Relaxed crystal structures

InNbO3 (P-1), relaxed in r2SCAN:
{"group": "P-1", "cell": {"a": 4.863, "b": 5.665, "c": 41.766, "alpha": 90.46, "beta": 89.64, "gamma": 89.66}, "sites": [["In", "2i", -0.0023, 0.1826, 0.0316], ["Nb", "2i", 0.5117, 0.6799, 0.0312], ["O", "2i", 0.714, 0.3952, 0.0071], ["O", "2i", 0.764, 0.8832, 0.0118], ["O", "2i", 0.2935, 0.3948, 0.0544], ["O", "2i", 0.2499, 0.8847, 0.0502], ["In", "2i", 0.0138, 0.8209, 0.0931], ["Nb", "2i", 0.4989, 0.3259, 0.0931], ["O", "2i", 0.7379, 0.5948, 0.0686], ["O", "2i", 0.7616, 0.1143, 0.0748], ["O", "2i", 0.3418, 0.6281, 0.1135], ["O", "2i", 0.2281, 0.1418, 0.1126], ["Nb", "2i", 0.008, 0.1833, 0.1585], ["Nb", "2i", 0.516, 0.6865, 0.1567], ["O", "2i", 0.8118, 0.8652, 0.1383], ["O", "2i", 0.728, 0.3637, 0.1348], ["O", "2i", 0.2253, 0.4282, 0.1676], ["O", "2i", 0.2973, 0.9335, 0.1673], ["O", "2i", 0.8548, 0.1182, 0.1994], ["O", "2i", 0.6583, 0.608, 0.1987], ["Nb", "2i", -0.0025, 0.0422, 0.2411], ["Nb", "2i", 0.5127, 0.5413, 0.24], ["O", "2i", 0.2107, 0.7906, 0.2315], ["O", "2i", 0.3008, 0.2895, 0.2317], ["O", "2i", 0.8116, 0.375, 0.2606], ["O", "2i", 0.6954, 0.8743, 0.2604], ["Nb", "2i", 0.0165, 0.3998, 0.306], ["Nb", "2i", 0.492, 0.8979, 0.3064], ["O", "2i", 0.1866, 0.0835, 0.2863], ["O", "2i", 0.3155, 0.5838, 0.2864], ["O", "2i", 0.7946, 0.6611, 0.3189], ["O", "2i", 0.7044, 0.1608, 0.3188], ["O", "2i", 0.1674, 0.3746, 0.3462], ["O", "2i", 0.3281, 0.8755, 0.3461], ["In", "2i", -0.0182, 0.7057, 0.374], ["In", "2i", 0.5192, 0.2051, 0.3733], ["In", "2i", 0.4299, 0.6245, 0.4305], ["In", "2i", 0.0928, 0.126, 0.4325], ["In", "2i", -0.0908, 0.7174, 0.4782], ["In", "2i", 0.5954, 0.2211, 0.479]]}

InNbO3 (Cc), relaxed in r2SCAN:
{"group": "Cc", "cell": {"a": 13.002, "b": 7.535, "c": 12.996, "beta": 108.88}, "sites": [["In", "4a", 0.27, 0.2464, 0.02], ["In", "4a", -0.0343, 0.7254, 0.2797], ["In", "4a", 0.1868, 0.1141, 0.7431], ["In", "4a", 0.7311, 0.9428, 0.2431], ["Nb", "4a", -0.0034, 0.0119, 0.0116], ["Nb", "4a", 0.0026, 0.5121, 0.0177], ["Nb", "4a", 0.2465, 0.242, 0.5039], ["Nb", "4a", -0.0128, 0.2473, 0.261], ["O", "4a", 0.0333, 0.0681, 0.1679], ["O", "4a", 0.9765, 0.9375, 0.8605], ["O", "4a", 0.0202, 0.2525, 0.9718], ["O", "4a", 0.9607, 0.7516, 0.0372], ["O", "4a", 0.0359, 0.4329, 0.1701], ["O", "4a", 0.9705, 0.5605, 0.8567], ["O", "4a", 0.1523, 0.4316, 0.5475], ["O", "4a", 0.8424, 0.558, 0.4906], ["O", "4a", 0.1579, 0.2484, 0.3578], ["O", "4a", 0.8431, 0.752, 0.6722], ["O", "4a", 0.1544, 0.072, 0.5574], ["O", "4a", 0.8423, 0.938, 0.4874]]}

InNbO3 (P21/c), relaxed in r2SCAN:
{"group": "P2_1/c", "cell": {"a": 11.38, "b": 4.841, "c": 5.637, "beta": 107.73}, "sites": [["Nb", "4e", 0.1284, 0.0138, 0.2465], ["O", "4e", 0.049, 0.1958, 0.8905], ["O", "4e", 0.1755, 0.7879, 0.5324], ["O", "4e", 0.2827, 0.1739, 0.3199], ["In", "4e", 0.3888, 0.9822, 0.711]]}

InNbO3 (Pca21), relaxed in r2SCAN:
{"group": "Pca2_1", "cell": {"a": 5.846, "b": 10.016, "c": 5.133}, "sites": [["Nb", "4a", 0.5679, 0.874, 0.751], ["O", "4a", 0.6592, 0.7816, 0.4381], ["O", "4a", 0.3663, 0.7547, 0.8789], ["O", "4a", 0.3818, 0.0082, 0.5763], ["In", "4a", 0.4475, 0.6142, 0.2421]]}

InNbO3 (C2/m), relaxed in r2SCAN:
{"group": "C2/m", "cell": {"a": 9.871, "b": 3.872, "c": 10.158, "beta": 124.24}, "sites": [["Nb", "4i", 0.8018, 0, 0.9023], ["O", "4i", 0.955, 0, 0.8511], ["O", "4i", 0.6057, 0, 0.7119], ["O", "4i", 0.292, 0, 0.9473], ["In", "4i", 0.9214, 0, 0.6021]]}

InNbO3 (Pbca), relaxed in r2SCAN:
{"group": "Pbca", "cell": {"a": 20.213, "b": 5.846, "c": 5.134}, "sites": [["Nb", "8c", 0.1875, 0.0677, 0.2506], ["O", "8c", 0.1418, 0.1596, 0.9378], ["O", "8c", 0.1282, 0.866, 0.3766], ["O", "8c", 0.2541, 0.8821, 0.0755], ["In", "8c", 0.0588, 0.9487, 0.7415]]}

InNbO3 (P-1), relaxed in r2SCAN:
{"group": "P-1", "cell": {"a": 5.144, "b": 5.776, "c": 38.534, "alpha": 89.32, "beta": 89.89, "gamma": 89.91}, "sites": [["In", "2i", 0.2405, 0.3295, 0.3105], ["In", "2i", 0.2449, 0.374, 0.9351], ["In", "2i", 0.2462, 0.8152, 0.8861], ["In", "2i", 0.2485, 0.8967, 0.983], ["In", "2i", 0.2511, 0.8182, 0.5], ["In", "2i", 0.2543, 0.4409, 0.0294], ["In", "2i", 0.2537, 0.9566, 0.0694], ["In", "2i", 0.2584, 0.3036, 0.6893], ["Nb", "2i", 0.23, 0.8402, 0.248], ["Nb", "2i", 0.2337, 0.3478, 0.1817], ["Nb", "2i", 0.2364, 0.3198, 0.5628], ["Nb", "2i", 0.2396, 0.8221, 0.6272], ["Nb", "2i", 0.2624, 0.3277, 0.4367], ["Nb", "2i", 0.2643, 0.8382, 0.3728], ["Nb", "2i", 0.2657, 0.2939, 0.8182], ["Nb", "2i", 0.2711, 0.8034, 0.7521], ["O", "2i", 0.0412, 0.1114, 0.2752], ["O", "2i", 0.0519, 0.6202, 0.1622], ["O", "2i", 0.0559, 0.5983, 0.5362], ["O", "2i", 0.0736, 0.0932, 0.6527], ["O", "2i", 0.085, 0.6253, 0.4093], ["O", "2i", 0.0893, 0.6303, 0.2805], ["O", "2i", 0.0904, 0.6161, 0.7836], ["O", "2i", 0.0936, 0.1163, 0.5304], ["O", "2i", 0.0981, 0.1052, 0.7791], ["O", "2i", 0.0997, 0.1267, 0.4041], ["O", "2i", 0.0995, 0.1517, 0.1525], ["O", "2i", 0.1011, 0.6048, 0.6582], ["O", "2i", 0.3825, 0.0756, 0.8461], ["O", "2i", 0.3993, 0.6243, 0.3418], ["O", "2i", 0.4013, 0.1462, 0.2208], ["O", "2i", 0.4019, 0.115, 0.5956], ["O", "2i", 0.4058, 0.1198, 0.4696], ["O", "2i", 0.4088, 0.6576, 0.2158], ["O", "2i", 0.4111, 0.5991, 0.7195], ["O", "2i", 0.4151, 0.614, 0.5908], ["O", "2i", 0.4259, 0.1126, 0.3468], ["O", "2i", 0.4417, 0.5709, 0.839], ["O", "2i", 0.4452, 0.6018, 0.4638], ["O", "2i", 0.4584, 0.0815, 0.7248]]}

InNbO3 (P-1), relaxed in r2SCAN:
{"group": "P-1", "cell": {"a": 3.957, "b": 3.801, "c": 11.661, "alpha": 99.19, "beta": 99.56, "gamma": 90.15}, "sites": [["Nb", "2i", 0.1214, 0.3059, 0.1213], ["O", "2i", 0.1574, 0.3913, 0.2858], ["O", "2i", 0.5841, 0.3235, 0.1273], ["O", "2i", 0.0485, 0.787, 0.074], ["In", "2i", 0.7125, 0.6068, 0.3779]]}

InNbO3 (Pca21), relaxed in r2SCAN+rVV10:
{"group": "Pca2_1", "cell": {"a": 5.778, "b": 9.685, "c": 5.101}, "sites": [["Nb", "4a", 0.5665, 0.8695, 0.751], ["O", "4a", 0.6562, 0.7725, 0.4371], ["O", "4a", 0.3632, 0.7488, 0.8897], ["O", "4a", 0.3779, 0.0089, 0.5777], ["In", "4a", 0.4441, 0.6003, 0.2436]]}

InNbO3 (P21/c), relaxed in r2SCAN:
{"group": "P2_1/c", "cell": {"a": 10.653, "b": 4.818, "c": 5.689, "beta": 95.45}, "sites": [["In", "4e", 0.108, 0.0136, 0.2459], ["Nb", "4e", 0.3704, 0.5101, 0.1581], ["O", "4e", 0.2196, 0.69, 0.0668], ["O", "4e", 0.3168, 0.2407, 0.8758], ["O", "4e", 0.4558, 0.7114, 0.8623]]}
